Relaxed structures from a DFT study of these cases:
- the H-N pair (interstitial H and interstitial N) in CuAl2 (I4/mcm); θ phase structure, 96-site supercell
- interstitial H in CuAl2 (I4/mcm); θ phase structure, 96-site supercell
- interstitial N in CuAl2 (I4/mcm); θ phase structure, 96-site supercell

They can include metastable forms, forms that only their symmetry keeps from distorting, and reference structures, such as a clean host or a free molecule. Many lattices were held, and may come from another functional. Learned potentials proposed many of the starting structures, and made any amorphous part.

A supercell with interstitial H and interstitial N (64 Al, 32 Cu, 1 H and 1 N atoms), relaxed in r2SCAN:
98
Lattice="0 -11.9845 0 11.9845 0 0 -5.9923 -5.9923 9.5887" pbc="T T T"
Al 3.93 -11.051 0.011
Al 9.948 -11.044 0.012
Al 6.944 -9.928 0.002
Al 5.052 -8.037 0.002
Al 11.058 -8.047 0.01
Al 3.937 -5.032 0.012
Al 9.989 -4.991 0.003
Al 0.96 -3.954 0.007
Al 6.933 -3.923 0.01
Al 11.027 -2.037 0.007
Al 8.122 -6.859 0.24
Cu 0.001 -11.984 1.2
Cu 5.988 -11.983 1.177
Cu 2.998 -8.993 1.177
Cu 8.995 -9.005 1.222
Cu 0.007 -6.006 1.194
Cu 5.975 -5.985 1.222
Cu 2.997 -2.995 1.2
Cu 8.975 -2.989 1.194
Al 9.911 -12.921 2.337
Al 2.06 -5.07 2.337
Al 3.947 -12.944 2.381
Al 2.037 -11.033 2.381
Al 8.012 -11.033 2.399
Al -0.949 -9.964 2.418
Al 5.024 -9.956 2.367
Al 0.947 -8.058 2.38
Al 6.92 -8.06 2.414
Al 3.948 -6.969 2.399
Al 9.945 -6.97 2.411
Al 8.01 -5.036 2.411
Al -0.967 -3.963 2.371
Al 5.016 -3.945 2.418
Al 0.934 -2.063 2.37
Al 6.923 -2.049 2.38
Cu 0.001 -12.03 3.605
Cu 5.988 -11.989 3.576
Cu 2.991 -8.992 3.576
Cu 8.977 -9.02 3.603
Cu -0.029 -6.025 3.579
Cu 5.96 -6.004 3.603
Cu 2.951 -2.996 3.605
Cu 8.956 -3.025 3.579
Al -1.188 -13.896 4.747
Al 2.124 -12.856 4.741
Al -2.159 -5.155 4.722
Al 1.085 -4.185 4.747
Al 5.026 -14.01 4.776
Al 8.015 -12.937 4.778
Al -2.038 -11.037 4.815
Al 3.995 -10.986 4.773
Al 0.971 -9.955 4.776
Al 6.933 -9.938 4.785
Al -0.965 -8.106 4.776
Al 5.043 -8.048 4.785
Al 2.044 -6.965 4.778
Al 7.96 -7.021 4.796
Al 3.943 -5.034 4.815
Al 6.875 -3.961 4.776
N -0.151 -15.132 5.739
Cu -3.137 -14.999 5.976
Cu 3.026 -14.966 6.016
H 0.55 -14.43 6.029
Cu 0.015 -11.955 6.016
Cu 6.009 -11.967 5.978
Cu -3.007 -9.001 5.998
Cu 3.014 -8.971 5.978
Cu -0.018 -6.133 5.976
Cu 5.979 -6.003 5.998
Al -1.07 -16.051 7.128
Al 5.052 -15.945 7.207
Al 6.913 -14.017 7.207
Al -2.112 -12.862 7.224
Al 4.056 -12.907 7.188
Al -3.983 -10.992 7.196
Al 2.074 -10.925 7.188
Al -0.964 -9.929 7.207
Al 5.053 -9.927 7.187
Al 0.964 -8.067 7.207
Al 6.94 -8.041 7.208
Al -2.058 -6.962 7.177
Al 3.989 -6.979 7.196
Al -3.966 -5.054 7.177
Al 2.119 -5.109 7.224
Al 1.498 -13.483 7.397
Cu -2.961 -14.977 8.359
Cu 3.03 -14.999 8.428
Cu -0.019 -11.951 8.428
Cu 6.003 -11.971 8.393
Cu -2.998 -8.983 8.395
Cu 3.009 -8.978 8.393
Cu 0.004 -5.957 8.359
Cu 5.997 -5.994 8.395
Al -5.026 -15.936 9.575
Al -3.948 -12.952 9.58
Al -0.955 -8.022 9.575
Al -3.959 -6.955 9.586
Al 2.028 -6.944 9.58

A supercell with interstitial H and interstitial N (64 Al, 32 Cu, 1 H and 1 N atoms), relaxed in r2SCAN:
98
Lattice="0 -11.9845 0 11.9845 0 0 -5.9923 -5.9923 9.5887" pbc="T T T"
Al 3.953 -11.034 0.034
Al 9.941 -11.033 0.012
Al 0.96 -9.937 0.005
Al 11.027 -8.031 0.002
Al 2.039 -6.949 0.019
Al 8.037 -6.949 0.034
Al 3.953 -5.035 0.019
Al 0.962 -3.958 0.003
Al 6.941 -3.957 0.005
Al 5.035 -2.039 0.002
Al 11.038 -2.05 0.018
Al 8.037 -0.953 0.012
Al 6.927 -9.924 0.078
Al 5.022 -8.019 0.061
Cu 0.003 -11.98 1.185
Cu 5.994 -11.997 1.207
Cu 2.985 -8.989 1.22
Cu 9.001 -8.99 1.207
Cu -0.002 -5.996 1.197
Cu 5.993 -5.981 1.22
Cu 2.999 -2.994 1.197
Cu 8.984 -3 1.185
Al 3.946 -12.942 2.404
Al 9.942 -12.938 2.371
Al 2.05 -11.029 2.403
Al 8.04 -11.036 2.392
Al 5.035 -9.952 2.409
Al -0.958 -9.947 2.398
Al 0.936 -8.052 2.376
Al 6.956 -8.031 2.409
Al 3.944 -6.94 2.403
Al 9.946 -6.942 2.404
Al 2.049 -5.045 2.383
Al 8.032 -5.046 2.403
Al -0.963 -3.956 2.375
Al 5.056 -3.932 2.376
Al 0.959 -2.033 2.375
Al 6.951 -2.039 2.398
Cu -0.006 -11.968 3.573
Cu 5.999 -11.998 3.596
Cu 3.001 -8.967 3.613
Cu 9.002 -8.995 3.596
Cu 0.027 -5.998 3.592
Cu 5.971 -5.997 3.613
Cu 3.002 -3.023 3.592
Cu 8.972 -2.99 3.573
Al -1.008 -13.972 4.743
Al 2.035 -12.912 4.729
Al 5.131 -8.127 4.748
Al -2.068 -5.031 4.729
Al 0.865 -3.861 4.697
Al 5.044 -14.02 4.8
Al 8.042 -12.931 4.782
Al 3.962 -11.057 4.776
Al -2.05 -11.038 4.782
Al 0.947 -9.953 4.801
Al 7.007 -10.003 4.787
Al -0.961 -8.04 4.8
Al 1.94 -7.055 4.839
Al 8.061 -6.958 4.776
Al 4.059 -4.936 4.839
Al 6.957 -3.943 4.801
Cu -2.992 -14.958 5.983
Cu 2.998 -14.9 5.982
Cu -0.023 -11.989 5.983
Cu 5.997 -11.981 5.996
Cu 2.996 -9.085 5.994
Cu -2.999 -8.993 5.996
Cu -0.08 -5.994 5.982
N 3.006 -6.002 5.989
Cu 6.089 -5.992 5.994
Al 4.063 -7.059 7.142
Al 1.946 -4.943 7.137
Al -1.163 -16.131 7.171
Al 5.131 -15.839 7.241
Al 7.003 -13.968 7.198
Al 1.151 -13.818 7.171
Al -2.064 -12.917 7.208
Al 3.968 -12.909 7.209
Al -3.946 -11.034 7.203
Al 2.029 -11.042 7.212
Al -1.013 -9.999 7.198
Al 5.045 -9.947 7.189
Al 0.858 -8.127 7.241
Al 6.951 -8.041 7.189
Al -2.072 -6.965 7.209
Al -3.938 -5.025 7.212
H 0.001 -14.981 7.313
Cu -2.981 -14.965 8.407
Cu 2.996 -15.012 8.388
Cu -0.016 -11.999 8.407
Cu 5.993 -11.973 8.397
Cu -3.008 -8.989 8.397
Cu 2.988 -8.967 8.379
Cu 0.031 -5.993 8.388
Cu 5.971 -5.984 8.379
Al 3.94 -11.034 9.581
Al -3.946 -6.936 9.581

A supercell with interstitial H and interstitial N (64 Al, 32 Cu, 1 H and 1 N atoms), relaxed in r2SCAN:
98
Lattice="0 -11.9845 0 11.9845 0 0 -5.9923 -5.9923 9.5887" pbc="T T T"
Al 0.946 -9.94 0.005
Al 6.951 -9.947 0.01
Al 5.034 -8.03 0.01
Al 11.038 -8.036 0.005
Al 6.944 -3.943 0.005
Al 5.04 -2.05 0.005
Al 3.931 -11.05 0.051
Al 8.054 -6.927 0.051
Cu -0.011 -12.008 1.206
Cu 5.983 -11.984 1.196
Cu 2.997 -8.998 1.196
Cu 8.988 -8.979 1.196
Cu 0.011 -5.969 1.206
Cu 6.002 -5.993 1.196
Cu 2.972 -3.007 1.206
Cu 9.012 -2.985 1.206
Al 9.836 -12.832 2.327
Al 2.149 -5.145 2.327
Al 3.958 -12.934 2.403
Al 2.047 -11.023 2.403
Al 7.975 -10.971 2.398
Al -0.97 -9.91 2.373
Al 5.043 -9.937 2.389
Al 0.97 -8.066 2.373
Al 6.941 -8.039 2.389
Al 4.01 -7.006 2.398
Al 9.938 -6.954 2.403
Al 8.026 -5.043 2.403
Al 5.07 -3.966 2.373
Al 6.914 -2.026 2.373
Al -1.056 -4.052 2.455
Al 1.056 -1.94 2.455
Cu 5.99 -11.976 3.599
Cu -0.001 -11.876 3.587
Cu 3.005 -8.991 3.599
Cu 8.98 -8.986 3.599
Cu 0.001 -6.1 3.587
Cu 5.995 -6.001 3.599
N 0 -2.996 3.627
Cu 3.104 -2.997 3.587
Cu 8.88 -2.995 3.587
Al -1.111 -13.87 4.685
Al 1.111 -4.107 4.685
Al 5.065 -14.013 4.819
Al 8.019 -12.929 4.788
Al 2.137 -12.844 4.838
Al -2.052 -11.015 4.788
Al 4.002 -10.979 4.802
Al 0.968 -9.915 4.819
Al 6.941 -9.937 4.807
Al -0.968 -8.061 4.819
Al 5.044 -8.04 4.807
Al 2.051 -6.962 4.788
Al 7.983 -6.998 4.802
Al -2.137 -5.133 4.838
Al 3.966 -5.048 4.788
Al 6.919 -3.964 4.819
Cu -2.978 -14.98 5.977
Cu 2.978 -14.981 5.977
Cu -0.001 -12.002 5.977
Cu 5.998 -11.976 6.001
Cu -3.005 -8.994 6.001
Cu 3.005 -8.983 6.001
Cu 0.001 -5.975 5.977
Cu 5.987 -6.001 6.001
H 0 -14.981 6.563
Al -1.097 -16.077 7.243
Al 5.04 -15.929 7.182
Al 6.945 -14.032 7.182
Al 1.097 -13.884 7.243
Al -2.075 -12.905 7.193
Al 3.963 -12.935 7.197
Al -3.96 -11.02 7.188
Al 2.046 -11.018 7.197
Al -0.948 -9.941 7.182
Al 5.039 -9.941 7.207
Al 0.948 -8.036 7.182
Al 6.945 -8.036 7.207
Al -2.046 -6.959 7.197
Al 3.96 -6.957 7.188
Al 2.075 -5.071 7.193
Al -3.963 -5.042 7.197
Cu -2.992 -14.975 8.387
Cu 2.992 -14.986 8.387
Cu -0.006 -11.989 8.387
Cu 5.994 -11.988 8.394
Cu -2.993 -8.99 8.394
Cu 2.993 -8.987 8.394
Cu 0.006 -5.988 8.387
Cu 5.991 -5.989 8.394
Al 3.951 -17.013 9.579
Al -3.951 -12.948 9.579
Al -2.033 -11.03 9.579
Al 3.953 -11.028 9.572
Al -5.041 -9.94 9.579
Al 5.041 -8.037 9.579
Al -3.953 -6.949 9.572
Al 2.033 -6.947 9.579
